Relaxed structures: Y3Ag2Al7

In Y3Ag2Al7, every Ag atom was replaced by Pd, Cd, Au or Hg. Each began in the structure of Y3Ag2Al7, and the atoms and the lattice relaxed within its symmetry.

Y3Ag2Al7 (R-3m), relaxed in PBEsol (VASP):
{"group": "R-3m", "cell": {"a": 5.506, "c": 26.066}, "sites": [["Ag", "6c", 0, 0, 0.3356], ["Al", "3b", 0, 0, 0.5], ["Al", "18h", 0.0076, 0.5038, 0.9168], ["Y", "3a", 0, 0, 0], ["Y", "6c", 0, 0, 0.1424]]}

Y3Ag2Al7 (R-3m), relaxed in vdW-DF2 (VASP):
{"group": "R-3m", "cell": {"a": 5.628, "c": 26.753}, "sites": [["Ag", "6c", 0, 0, 0.3362], ["Al", "3b", 0, 0, 0.5], ["Al", "18h", 0.0089, 0.5045, 0.9151], ["Y", "3a", 0, 0, 0], ["Y", "6c", 0, 0, 0.1417]]}

Y3Pd2Al7 (R-3m), relaxed in PBEsol (VASP):
{"group": "R-3m", "cell": {"a": 5.459, "c": 25.817}, "sites": [["Al", "3b", 0, 0, 0.5], ["Al", "18h", 0.0063, 0.5031, 0.9207], ["Pd", "6c", 0, 0, 0.3355], ["Y", "3a", 0, 0, 0], ["Y", "6c", 0, 0, 0.1438]]}

Y3Pd2Al7 (R-3m), relaxed in vdW-DF2 (VASP):
{"group": "R-3m", "cell": {"a": 5.579, "c": 26.358}, "sites": [["Al", "3b", 0, 0, 0.5], ["Al", "18h", 0.0078, 0.5039, 0.9194], ["Pd", "6c", 0, 0, 0.3362], ["Y", "3a", 0, 0, 0], ["Y", "6c", 0, 0, 0.143]]}

Y3Cd2Al7 (R-3m), relaxed in PBEsol (VASP):
{"group": "R-3m", "cell": {"a": 5.559, "c": 26.622}, "sites": [["Al", "3b", 0, 0, 0.5], ["Al", "18h", 0.0077, 0.5038, 0.9134], ["Cd", "6c", 0, 0, 0.3355], ["Y", "3a", 0, 0, 0], ["Y", "6c", 0, 0, 0.1415]]}

Y3Cd2Al7 (R-3m), relaxed in vdW-DF2 (VASP):
{"group": "R-3m", "cell": {"a": 5.687, "c": 27.473}, "sites": [["Al", "3b", 0, 0, 0.5], ["Al", "18h", 0.0088, 0.5044, 0.9114], ["Cd", "6c", 0, 0, 0.336], ["Y", "3a", 0, 0, 0], ["Y", "6c", 0, 0, 0.1407]]}

Y3Au2Al7 (R-3m), relaxed in PBEsol (VASP):
{"group": "R-3m", "cell": {"a": 5.511, "c": 25.941}, "sites": [["Al", "3b", 0, 0, 0.5], ["Al", "18h", 0.0083, 0.5041, 0.9173], ["Au", "6c", 0, 0, 0.336], ["Y", "3a", 0, 0, 0], ["Y", "6c", 0, 0, 0.1427]]}

Y3Au2Al7 (R-3m), relaxed in vdW-DF2 (VASP):
{"group": "R-3m", "cell": {"a": 5.641, "c": 26.604}, "sites": [["Al", "3b", 0, 0, 0.5], ["Al", "18h", 0.01, 0.505, 0.9156], ["Au", "6c", 0, 0, 0.3369], ["Y", "3a", 0, 0, 0], ["Y", "6c", 0, 0, 0.1419]]}

Y3Hg2Al7 (R-3m), relaxed in PBEsol (VASP):
{"group": "R-3m", "cell": {"a": 5.58, "c": 26.443}, "sites": [["Al", "3b", 0, 0, 0.5], ["Al", "18h", 0.0083, 0.5042, 0.9135], ["Hg", "6c", 0, 0, 0.3357], ["Y", "3a", 0, 0, 0], ["Y", "6c", 0, 0, 0.1411]]}

Y3Hg2Al7 (R-3m), relaxed in vdW-DF2 (VASP):
{"group": "R-3m", "cell": {"a": 5.708, "c": 27.572}, "sites": [["Al", "3b", 0, 0, 0.5], ["Al", "18h", 0.0094, 0.5047, 0.9106], ["Hg", "6c", 0, 0, 0.3365], ["Y", "3a", 0, 0, 0], ["Y", "6c", 0, 0, 0.1401]]}
